Relaxed structures from a DFT study of C on O's site next to interstitial Cu in SiO2 (P3221)

They can include metastable forms, forms that only their symmetry keeps from distorting, and reference structures, such as a clean host or a free molecule. Many lattices were held, and may come from another functional. Learned potentials proposed many of the starting structures, and made any amorphous part.

A supercell with the defect (1 C, 1 Cu, 47 O and 24 Si atoms, charge -1), relaxed in r2SCAN:
73
Lattice="0 -8.5203 -5.416 0 8.5203 -5.416 9.8384 0 -5.416" pbc="T T T"
O 8.187 0.549 -13.886
O 6.303 -1.174 -13.298
Si 7.266 -0.011 -12.706
O 8.666 3.208 -12.707
Si 9.685 -4.305 -12.621
Si 9.728 4.338 -12.473
O 8.733 -3.147 -12.024
O 6.349 1.147 -12.044
O 8.99 5.679 -11.964
O 8.201 -0.627 -11.529
O 5.699 3.666 -11.504
O 3.149 -0.611 -11.409
Si 8.683 -2.014 -10.869
Si 6.223 2.27 -10.884
Si 3.724 -1.998 -10.821
Si 8.711 6.661 -10.721
O 7.605 -6.188 -10.472
O 5.198 -1.742 -10.216
O 2.654 2.421 -10.148
O 7.598 2.57 -10.125
Si 8.505 -7.583 -10.023
O 0.194 1.511 -9.902
O 5.143 1.745 -9.794
O 7.644 -2.51 -9.731
O 2.786 -2.538 -9.625
O 7.736 5.876 -9.631
Si 8.639 1.979 -9.056
Si 6.207 -2.233 -9.049
Si 3.739 1.967 -9.046
Si 6.279 6.204 -9.037
Cu 7.863 -5.215 -8.886
Si 1.353 -2.293 -8.913
O 8.08 0.582 -8.499
O 5.691 -3.647 -8.445
O 3.292 0.577 -8.354
O 5.705 4.85 -8.359
O 0.853 -3.705 -8.314
O 3.907 -5.47 -7.888
O 6.302 -1.172 -7.855
O 3.797 3.125 -7.912
O 8.778 3.054 -7.849
O 1.482 -1.222 -7.707
Si 4.773 -4.264 -7.262
Si 2.37 0.002 -7.156
Si 7.181 0.057 -7.222
Si 4.695 4.286 -7.247
O 6.071 1.262 -6.918
O 1.451 -7.297 -6.776
O 3.822 -3.115 -6.64
O 1.436 1.183 -6.588
O 3.769 5.454 -6.624
O 0.733 -4.902 -5.996
O 3.31 -0.596 -5.977
O 5.554 3.68 -6.014
O 0.97 3.776 -5.957
C 8.086 -0.292 -5.766
Si 6.069 2.207 -5.62
Si 1.256 -6.338 -5.482
Si 3.78 -2.041 -5.419
Si 1.308 2.299 -5.419
O 5.241 -1.872 -4.779
O 0.292 -1.825 -4.777
O 2.749 2.422 -4.706
O 0.313 6.826 -4.542
O 5.211 1.657 -4.368
O 2.749 -2.581 -4.297
O 0.237 1.762 -4.338
Si 1.299 -2.339 -3.616
Si 3.806 1.913 -3.618
O 3.385 0.506 -2.957
O 0.787 -3.701 -2.939
O 1.418 -1.168 -2.504
Si 2.337 -0.028 -1.849

A supercell with the defect (1 C, 1 Cu, 47 O and 24 Si atoms, charge -1), relaxed in HSE06:
73
Lattice="0 -8.5203 -5.416 0 8.5203 -5.416 9.8384 0 -5.416" pbc="T T T"
O 8.182 0.561 -13.883
O 6.312 -1.171 -13.306
Si 7.27 -0.012 -12.708
O 8.685 3.213 -12.725
Si 9.693 -4.306 -12.624
Si 9.739 4.337 -12.473
O 8.745 -3.152 -12.02
O 6.352 1.134 -12.036
O 9.012 5.675 -11.948
O 8.201 -0.637 -11.539
O 5.703 3.652 -11.514
O 3.154 -0.626 -11.42
Si 8.681 -2.018 -10.874
Si 6.216 2.26 -10.886
Si 3.723 -2.006 -10.819
Si 8.709 6.654 -10.713
O 7.593 -6.203 -10.459
O 5.185 -1.74 -10.199
O 2.637 2.419 -10.134
O 7.581 2.557 -10.116
Si 8.496 -7.584 -10.019
O 0.18 1.515 -9.906
O 7.631 -2.52 -9.751
O 5.125 1.744 -9.809
O 2.773 -2.536 -9.633
O 7.724 5.867 -9.64
Si 6.209 -2.229 -9.051
Si 8.637 1.983 -9.057
Si 3.733 1.971 -9.047
Si 6.277 6.206 -9.038
Cu 7.83 -5.147 -8.893
Si 1.352 -2.288 -8.908
O 8.099 0.59 -8.48
O 5.704 -3.64 -8.437
O 5.708 4.86 -8.351
O 0.865 -3.698 -8.302
O 3.295 0.588 -8.346
O 3.919 -5.458 -7.904
O 6.326 -1.172 -7.864
O 3.808 3.132 -7.922
O 8.785 3.067 -7.864
O 1.496 -1.218 -7.709
Si 4.782 -4.264 -7.263
Si 2.379 0.003 -7.153
Si 7.194 0.054 -7.218
Si 4.705 4.282 -7.246
O 6.078 1.248 -6.919
O 1.456 -7.309 -6.761
O 3.836 -3.119 -6.636
O 1.443 1.173 -6.579
O 3.783 5.44 -6.609
O 0.733 -4.915 -6.004
O 3.32 -0.603 -5.986
O 5.567 3.663 -6.027
O 0.983 3.768 -5.968
C 8.082 -0.3 -5.755
Si 6.07 2.192 -5.625
Si 1.249 -6.346 -5.478
Si 3.78 -2.044 -5.421
Si 1.304 2.295 -5.422
O 5.231 -1.875 -4.769
O 0.277 -1.821 -4.767
O 2.733 2.418 -4.693
O 0.296 6.829 -4.515
O 5.194 1.655 -4.384
O 0.223 1.766 -4.352
O 2.735 -2.579 -4.315
Si 1.296 -2.332 -3.619
Si 3.803 1.919 -3.621
O 0.79 -3.688 -2.936
O 3.392 0.521 -2.943
O 1.429 -1.157 -2.519
Si 2.344 -0.028 -1.848

A supercell with the defect (1 C, 1 Cu, 47 O and 24 Si atoms, charge -1), relaxed in PBEsol:
73
Lattice="0 -8.5203 -5.416 0 8.5203 -5.416 9.8384 0 -5.416" pbc="T T T"
O 8.22 0.538 -13.867
O 6.296 -1.177 -13.294
Si 7.264 -0.011 -12.698
O 8.615 3.213 -12.678
Si 9.681 -4.302 -12.625
Si 9.703 4.343 -12.481
O 6.333 1.159 -12.061
O 8.722 -3.132 -12.039
O 8.979 5.712 -12
O 8.188 -0.61 -11.496
O 5.685 3.685 -11.479
O 3.155 -0.585 -11.396
Si 8.687 -2.011 -10.861
Si 6.229 2.277 -10.883
Si 3.733 -1.989 -10.824
Si 8.713 6.673 -10.727
O 7.623 -6.155 -10.482
O 5.222 -1.736 -10.234
O 2.682 2.429 -10.174
O 7.617 2.585 -10.134
Si 8.513 -7.568 -10.012
O 0.215 1.518 -9.886
O 5.167 1.727 -9.776
O 7.667 -2.53 -9.705
O 2.807 -2.543 -9.613
O 7.758 5.86 -9.627
Si 8.643 1.972 -9.05
Si 6.212 -2.243 -9.045
Si 3.746 1.96 -9.047
Si 6.289 6.201 -9.045
Cu 7.885 -5.264 -8.878
Si 1.356 -2.295 -8.92
O 5.685 -3.669 -8.458
O 8.075 0.562 -8.511
O 3.286 0.559 -8.367
O 5.709 4.836 -8.375
O 0.845 -3.721 -8.343
O 3.884 -5.486 -7.87
O 3.78 3.12 -7.903
O 6.281 -1.182 -7.837
O 8.763 3.041 -7.826
O 1.462 -1.235 -7.692
Si 4.76 -4.267 -7.26
Si 4.689 4.291 -7.251
Si 2.357 0.001 -7.155
Si 7.168 0.061 -7.22
O 6.058 1.281 -6.932
O 1.432 -7.288 -6.797
O 3.799 -3.104 -6.657
O 1.412 1.193 -6.606
O 3.753 5.471 -6.645
O 0.745 -4.877 -5.99
O 3.301 -0.579 -5.959
O 5.545 3.701 -5.997
O 0.949 3.792 -5.95
C 8.066 -0.277 -5.751
Si 6.07 2.219 -5.617
Si 1.265 -6.329 -5.49
Si 3.78 -2.037 -5.418
Si 1.305 2.307 -5.422
O 5.26 -1.864 -4.802
O 0.313 -1.813 -4.789
O 2.767 2.441 -4.734
O 0.335 6.846 -4.57
O 5.229 1.649 -4.352
O 2.767 -2.597 -4.277
O 0.257 1.75 -4.316
Si 1.301 -2.354 -3.612
Si 3.803 1.909 -3.623
O 0.774 -3.734 -2.962
O 3.371 0.485 -2.983
O 1.403 -1.193 -2.477
Si 2.328 -0.031 -1.85

A supercell with the defect (1 C, 1 Cu, 47 O and 24 Si atoms, charge -1), relaxed in RPBE:
73
Lattice="0 -8.5203 -5.416 0 8.5203 -5.416 9.8384 0 -5.416" pbc="T T T"
O 8.22 0.519 -13.87
O 6.278 -1.186 -13.279
Si 7.252 -0.008 -12.696
O 8.699 3.126 -12.671
Si 9.668 -4.295 -12.621
Si 9.716 4.323 -12.475
O 8.702 -3.112 -12.055
O 6.309 1.169 -12.075
O 8.913 5.67 -12.027
O 8.178 -0.586 -11.475
O 5.69 3.704 -11.478
O 3.142 -0.568 -11.381
Si 8.684 -1.999 -10.86
Si 6.223 2.283 -10.883
Si 3.736 -1.975 -10.818
Si 8.709 6.652 -10.748
O 7.645 -6.157 -10.493
O 5.237 -1.706 -10.248
O 2.694 2.47 -10.187
O 7.621 2.59 -10.141
Si 8.528 -7.577 -10.013
O 0.241 1.5 -9.868
O 5.168 1.726 -9.766
O 7.672 -2.539 -9.694
O 2.834 -2.543 -9.586
O 7.759 5.855 -9.621
Si 8.645 1.97 -9.052
Si 6.207 -2.238 -9.045
Si 3.738 1.966 -9.047
Si 6.282 6.202 -9.048
Cu 7.888 -5.196 -8.865
Si 1.357 -2.306 -8.93
O 5.661 -3.671 -8.472
O 8.079 0.55 -8.521
O 3.263 0.552 -8.393
O 5.691 4.824 -8.396
O 0.856 -3.737 -8.338
O 3.863 -5.494 -7.855
O 3.761 3.112 -7.88
O 6.268 -1.189 -7.822
O 8.745 3.044 -7.822
O 1.413 -1.222 -7.709
Si 4.742 -4.264 -7.257
Si 2.326 0.01 -7.171
Si 7.171 0.057 -7.218
Si 4.683 4.291 -7.247
O 6.048 1.273 -6.927
O 1.429 -7.259 -6.81
O 3.772 -3.102 -6.653
O 1.387 1.216 -6.626
O 3.748 5.48 -6.643
O 0.718 -4.857 -5.962
O 3.277 -0.567 -5.971
O 5.562 3.712 -5.995
O 0.976 3.831 -5.917
C 8.09 -0.283 -5.762
Si 6.083 2.221 -5.612
Si 1.266 -6.313 -5.485
Si 3.774 -2.02 -5.418
Si 1.312 2.321 -5.422
O 0.32 -1.804 -4.796
O 5.266 -1.836 -4.817
O 2.79 2.434 -4.751
O 0.359 6.798 -4.628
O 2.78 -2.581 -4.254
O 5.253 1.651 -4.331
O 0.272 1.75 -4.306
Si 1.3 -2.346 -3.604
Si 3.81 1.901 -3.619
O 0.789 -3.741 -2.961
O 3.374 0.467 -2.989
O 1.369 -1.18 -2.462
Si 2.316 -0.021 -1.847
